Relaxed point defects in Tl4SiCS6 (P-1)

Each is one defect in a periodic cell, named by the atoms that it adds and removes. Nearby atoms may have rearranged, and its site needn't be the most stable one. Unless it was free, the lattice is the bulk crystal's, which may come from another functional.

B in place of one C atom (BC3S24Si4Tl16, charge -1), relaxed in r2SCAN+rVV10:
48
Lattice="3.5549 -6.1268 -7.6248 -4.1913 -6.6046 7.7046 -8.2152 -0.3025 -8.128" pbc="T T T"
S -5.644 -7.565 -13.567
S -2.023 -5.71 -11.863
Tl -5.087 -7.681 -10.589
Si -0.897 -6.775 -10.345
C -7.663 -10.14 -10.126
S -6.929 -9.4 -8.742
Tl -3.644 -4.595 -8.731
S -6.638 -3.018 -8.742
S -0.645 -5.692 -8.585
Tl -7.74 -11.973 -7.159
Tl -7.384 -5.698 -7.195
S -4.368 -7.139 -7.15
Tl -1.382 -8.198 -7.001
C -9.38 -3.14 -6.055
S -9.539 -7.707 -5.905
S -3.586 -10.534 -5.711
S -3.272 -4.162 -5.734
Tl -6.341 -9.078 -5.374
Si -4.079 -6.053 -5.393
Tl -5.948 -2.65 -5.438
Tl 0.252 -5.006 -5.144
S -8.791 -4.13 -4.809
S -9.131 -10.599 -4.724
S -5.916 -5.946 -4.188
S -2.935 -7.109 -3.874
S -0.046 -8.835 -3.228
S 0.228 -2.477 -3.217
Tl -8.962 -8.056 -3.025
Si -4.766 -7.004 -2.67
Tl -2.542 -4.039 -2.69
Tl -2.857 -10.389 -2.616
S -5.272 -2.532 -2.363
S -5.571 -8.892 -2.315
S 0.665 -5.172 -2.084
C 0.835 -3.471 -1.978
Tl -7.527 -4.899 -1.034
S -4.507 -5.916 -0.912
Tl -1.186 -0.914 -0.832
Tl -1.524 -7.388 -0.724
S -8.22 -7.396 0.515
S -2.263 -9.995 0.599
Tl -5.182 -8.461 0.67
S -1.895 -3.573 0.689
B -1.527 -9.217 2.094
Si -7.934 -6.299 2.264
Tl -3.709 -5.386 2.518
S -6.802 -7.364 3.795
S -3.151 -5.414 5.512

B in place of one C atom (BC3S24Si4Tl16, charge +1), loosely relaxed in r2SCAN+rVV10:
48
Lattice="3.5549 -6.1268 -7.6248 -4.1913 -6.6046 7.7046 -8.2152 -0.3025 -8.128" pbc="T T T"
S -5.74 -7.471 -13.542
S -2.099 -5.704 -11.876
Tl -5.16 -7.603 -10.55
Si -0.988 -6.807 -10.361
C -7.576 -10.094 -9.758
S -6.589 -2.954 -8.814
Tl -3.64 -4.646 -8.719
S -0.664 -5.743 -8.598
S -6.602 -9.56 -8.469
Tl -7.319 -5.443 -7.182
Tl -7.703 -12.136 -7.131
Tl -1.505 -8.22 -7.055
S -4.497 -7.108 -7.148
S -9.363 -7.684 -6.252
S -3.574 -10.636 -5.763
S -3.26 -4.185 -5.752
Si -4.07 -6.071 -5.398
Tl -6.003 -2.736 -5.403
Tl -6.269 -9.083 -5.303
Tl 0.204 -4.932 -5.084
S -9.233 -10.52 -4.84
S -9.155 -4.053 -4.759
S -2.864 -7.252 -4.023
S -5.797 -5.933 -4.03
S -2.708 -0.837 -3.938
S 0.199 -2.391 -3.241
Tl -9.001 -8.069 -3.002
Tl -2.893 -10.523 -2.772
Tl -2.583 -3.913 -2.775
Si -4.581 -7.145 -2.707
S -0.187 -8.584 -2.579
S -5.434 -2.539 -2.399
S -5.574 -8.91 -2.256
S 0.432 -5.082 -2.013
C 0.756 -3.385 -1.982
Tl -7.467 -5.023 -1.035
S -3.91 -6.19 -0.909
Tl -1.254 -0.814 -0.826
Tl -1.662 -7.575 -0.672
S -2.273 -9.943 0.426
S -8.333 -7.466 0.504
S -1.943 -3.431 0.612
Tl -5.34 -8.563 0.718
B -1.49 -9.202 1.903
C -1.333 -2.729 2.066
Si -8.012 -6.356 2.247
Tl -3.549 -5.349 2.459
S -3.133 -5.291 5.583

B in place of one C atom (BC3S24Si4Tl16, atomic moments summing to 0.7 μB), relaxed in r2SCAN+rVV10:
48
Lattice="3.5549 -6.1268 -7.6248 -4.1913 -6.6046 7.7046 -8.2152 -0.3025 -8.128" pbc="T T T"
S -5.709 -7.506 -13.58
S -2.066 -5.715 -11.851
Tl -5.159 -7.633 -10.579
Si -0.956 -6.805 -10.332
C -7.593 -10.144 -9.981
Tl -3.644 -4.632 -8.711
S -6.633 -2.987 -8.747
S -6.789 -9.455 -8.625
S -0.656 -5.72 -8.574
Tl -7.727 -12.031 -7.157
Tl -7.378 -5.579 -7.198
S -4.45 -7.143 -7.135
Tl -1.459 -8.22 -7.023
S -9.438 -7.707 -5.946
S -3.563 -10.604 -5.719
S -3.315 -4.188 -5.74
Si -4.123 -6.072 -5.374
Tl -5.999 -2.686 -5.397
Tl -6.281 -9.104 -5.337
Tl 0.246 -4.895 -5.152
S -9.203 -10.592 -4.767
S -8.945 -4.094 -4.846
S -5.933 -5.964 -4.13
S -2.942 -7.15 -3.895
S -2.674 -0.815 -3.905
S 0.2 -2.413 -3.197
S -0.056 -8.784 -3.007
Tl -8.928 -8.104 -2.968
Tl -2.864 -10.444 -2.672
Si -4.751 -7.059 -2.662
Tl -2.606 -3.998 -2.722
S -5.375 -2.546 -2.363
S -5.568 -8.939 -2.285
S 0.538 -5.118 -2.066
C 0.781 -3.419 -1.958
Tl -7.489 -4.973 -1.042
S -4.383 -5.996 -0.895
Tl -1.233 -0.823 -0.83
Tl -1.509 -7.411 -0.695
S -2.228 -9.938 0.507
S -8.291 -7.434 0.525
S -1.934 -3.48 0.609
Tl -5.254 -8.506 0.662
B -1.496 -9.206 2.017
C -1.249 -2.768 2.025
Si -7.977 -6.339 2.274
Tl -3.593 -5.347 2.497
S -3.085 -5.401 5.551
